Relaxed structures: Fddd Sc2Te3(001) on F-43m NdPdBi(110)

2 cells of Sc2Te3(001) on 3 of NdPdBi(110), with [100] along [1-1-2]; the film is strained by +0.8% and +0.7% in the plane and −0.2% along its normal. The learned potential PET-MAD placed the film on the substrate, for up to three pairs of terminations. DFT then relaxed up to 6 Å on each side of the interface, with the rest of the substrate held and the rest of the film rigid, and the same atoms of each slab alone.

The interface (30 Bi, 30 Nd, 30 Pd, 32 Sc and 48 Te atoms), relaxed in r2SCAN+rVV10:
170
Lattice="4.8059 6.7966 0 -9.6118 6.7966 0 0 0 60.48" pbc="T T F"
Bi -7.207 6.816 6.785
Bi -2.401 6.816 6.785
Bi 2.405 6.816 6.785
Nd -2.402 3.409 6.866
Nd 2.404 3.409 6.866
Nd -2.402 10.206 6.866
Pd -4.801 5.11 7.063
Pd 0.005 5.11 7.063
Pd -4.801 11.906 7.063
Nd -4.806 6.788 9.246
Nd 0 6.788 9.246
Nd -4.806 13.584 9.246
Pd -2.404 1.71 9.278
Bi -0.001 3.364 9.301
Pd -7.21 8.506 9.278
Pd -2.404 8.506 9.278
Bi -4.807 10.161 9.301
Bi -0.001 10.161 9.301
Nd -2.403 3.398 11.727
Nd 2.403 3.398 11.727
Pd -4.806 5.097 11.727
Pd 0 5.097 11.727
Bi -7.209 6.797 11.727
Bi -2.403 6.797 11.727
Bi 2.403 6.797 11.727
Nd -2.403 10.195 11.727
Pd -4.806 11.894 11.727
Nd 0 0 14.13
Pd -2.403 1.699 14.13
Bi -4.806 3.398 14.13
Bi 0 3.398 14.13
Nd -4.806 6.797 14.13
Nd 0 6.797 14.13
Pd -7.209 8.496 14.13
Pd -2.403 8.496 14.13
Bi -4.806 10.195 14.13
Nd -2.403 3.398 16.533
Nd 2.403 3.398 16.533
Pd -4.806 5.097 16.533
Pd 0 5.097 16.533
Bi -7.209 6.797 16.533
Bi -2.403 6.797 16.533
Bi 2.403 6.797 16.533
Nd -2.403 10.195 16.533
Pd -4.806 11.894 16.533
Nd 0 0 18.936
Pd -2.403 1.699 18.936
Bi -4.806 3.398 18.936
Bi 0 3.398 18.936
Nd -4.806 6.797 18.936
Nd 0 6.797 18.936
Pd -7.209 8.496 18.936
Pd -2.403 8.496 18.936
Bi -4.806 10.195 18.936
Nd -2.403 3.398 21.339
Nd 2.403 3.398 21.339
Pd -4.806 5.097 21.339
Pd 0 5.097 21.339
Bi -7.209 6.797 21.339
Bi -2.403 6.797 21.339
Bi 2.403 6.797 21.339
Nd -2.403 10.195 21.339
Pd -4.806 11.894 21.339
Nd 0 0 23.742
Pd -2.403 1.699 23.742
Bi -4.806 3.398 23.742
Bi 0 3.398 23.742
Nd -4.806 6.797 23.742
Nd 0 6.797 23.742
Pd -7.209 8.496 23.742
Pd -2.403 8.496 23.742
Bi -4.806 10.195 23.742
Nd -2.404 3.374 26.103
Pd -4.827 5.115 26.119
Pd 0.015 5.15 26.11
Nd -2.432 10.14 26.138
Nd -7.179 10.187 26.114
Pd -4.803 11.955 26.125
Bi -2.425 6.75 26.206
Bi -7.204 6.768 26.167
Bi 2.41 6.787 26.205
Bi -0.017 3.236 28.293
Bi -0.036 9.986 28.353
Bi -4.733 10.25 28.446
Pd -2.47 8.335 28.538
Pd -7.151 8.584 28.483
Nd -9.566 6.786 28.602
Pd 2.31 8.425 28.564
Nd -4.914 6.646 28.658
Nd -0.028 6.617 28.652
Sc -6.288 9.865 30.935
Te -1.54 1.365 31.103
Sc -3.872 3.163 31.087
Te 1.062 4.897 31.138
Te -6.318 5.016 31.09
Te -3.633 8.194 31.108
Te -2.59 4.863 33.014
Te -7.436 8.218 33.011
Te -0.24 8.232 33.033
Te -5.039 11.611 32.97
Sc -0.209 3.152 33.08
Sc -4.99 6.547 33.076
Sc -2.59 10.019 33.103
Sc 2.193 6.516 33.208
Te -1.403 1.469 35.133
Sc -3.812 3.151 35.094
Te -6.167 4.859 35.148
Te -3.82 8.285 35.113
Sc -6.209 9.932 35.065
Te 0.984 4.816 35.153
Sc -0.204 3.145 37.188
Te -2.606 4.832 37.164
Te -7.417 8.256 37.169
Te -0.208 8.256 37.169
Sc -2.607 9.942 37.188
Te -5.009 11.628 37.164
Te -1.409 1.431 39.214
Sc -3.808 3.144 39.211
Te -6.205 4.864 39.212
Te 1.004 4.864 39.212
Sc -8.616 6.541 39.22
Sc -1.407 6.541 39.22
Te -3.812 8.228 39.214
Sc -6.211 9.941 39.211
Sc -0.204 3.145 41.239
Sc -2.607 9.942 41.239
Te -2.594 4.844 41.263
Te -7.428 8.241 41.264
Te -0.219 8.241 41.264
Te -4.996 11.641 41.263
Te -1.386 1.448 43.335
Te -6.231 4.846 43.332
Te 0.978 4.845 43.332
Te -3.789 8.244 43.335
Sc -8.615 6.542 43.358
Sc -1.406 6.542 43.358
Sc -0.204 3.144 45.381
Te -2.613 4.829 45.386
Sc -5.008 6.543 45.385
Sc 2.201 6.542 45.385
Te -7.403 8.262 45.381
Te -0.194 8.262 45.381
Sc -2.607 9.941 45.381
Te -5.016 11.626 45.386
Te -1.405 1.431 47.431
Te -6.213 4.858 47.43
Te 0.996 4.858 47.43
Sc -8.615 6.543 47.41
Sc -1.406 6.543 47.41
Te -3.807 8.228 47.431
Sc -5.011 6.543 49.436
Sc 2.198 6.543 49.436
Te -2.621 4.876 49.511
Te -7.399 8.211 49.508
Te -0.19 8.211 49.508
Te -5.024 11.673 49.511
Te -1.35 1.548 51.417
Te -6.269 4.748 51.42
Te 0.94 4.748 51.42
Te -3.753 8.345 51.417
Sc -3.812 3.146 51.623
Sc -8.616 6.544 51.624
Sc -1.407 6.544 51.624
Sc -6.214 9.942 51.623
Sc -5.014 6.546 53.114
Sc 2.195 6.546 53.114
Te -2.761 4.942 53.657
Te -7.261 8.145 53.654
Te -0.052 8.145 53.654
Te -5.164 11.738 53.657

The strained slab of Fddd Sc2Te3(001) alone (32 Sc and 48 Te atoms), relaxed in r2SCAN+rVV10:
80
Lattice="4.8059 6.7966 0 -9.6118 6.7966 0 0 0 35.84" pbc="T T F"
Te -1.572 1.497 6.561
Te -6.062 4.693 6.56
Te 1.147 4.693 6.56
Te -3.975 8.294 6.561
Sc -3.817 3.095 7.062
Sc -6.22 9.892 7.062
Sc -0.213 3.095 8.598
Sc -5.019 6.494 8.594
Sc 2.19 6.494 8.594
Sc -2.616 9.892 8.599
Te -2.564 4.887 8.779
Te -7.473 8.099 8.779
Te -0.264 8.099 8.779
Te -4.967 11.684 8.779
Te -1.424 1.426 10.704
Te -6.209 4.764 10.704
Te 1 4.764 10.704
Te -3.827 8.222 10.704
Sc -3.817 3.094 10.779
Sc -6.22 9.891 10.779
Sc -0.211 3.095 12.809
Te -2.613 4.782 12.786
Te -7.424 8.206 12.79
Te -0.215 8.206 12.79
Sc -2.614 9.891 12.809
Te -5.016 11.578 12.786
Te -1.416 1.381 14.835
Sc -3.815 3.094 14.832
Te -6.211 4.814 14.834
Te 0.998 4.814 14.834
Sc -8.622 6.491 14.841
Sc -1.414 6.491 14.841
Te -3.819 8.178 14.835
Sc -6.218 9.891 14.832
Sc -0.211 3.095 16.86
Te -2.6 4.794 16.884
Te -7.435 8.191 16.885
Te -0.226 8.191 16.885
Sc -2.614 9.892 16.86
Te -5.003 11.591 16.884
Te -1.393 1.397 18.957
Te -6.238 4.795 18.953
Te 0.971 4.795 18.953
Sc -8.622 6.492 18.979
Sc -1.413 6.492 18.979
Te -3.796 8.194 18.957
Sc -0.211 3.094 21.002
Te -2.619 4.779 21.007
Sc -5.015 6.492 21.006
Sc 2.194 6.492 21.006
Te -7.41 8.212 21.003
Te -0.201 8.212 21.003
Sc -2.614 9.89 21.002
Te -5.022 11.575 21.007
Sc -8.622 6.493 23.031
Sc -1.413 6.493 23.031
Te -1.411 1.381 23.052
Te -6.22 4.808 23.051
Te 0.989 4.808 23.051
Te -3.814 8.178 23.052
Te -2.628 4.826 25.132
Sc -5.018 6.493 25.057
Sc 2.191 6.493 25.057
Te -7.405 8.161 25.129
Te -0.197 8.161 25.129
Te -5.03 11.622 25.132
Te -1.357 1.498 27.038
Te -6.275 4.698 27.041
Te 0.933 4.698 27.041
Te -3.76 8.295 27.038
Sc -3.818 3.096 27.244
Sc -8.622 6.494 27.245
Sc -1.413 6.494 27.245
Sc -6.221 9.892 27.244
Sc -5.021 6.495 28.735
Sc 2.188 6.495 28.735
Te -2.768 4.892 29.278
Te -7.268 8.095 29.275
Te -0.059 8.095 29.275
Te -5.171 11.688 29.278
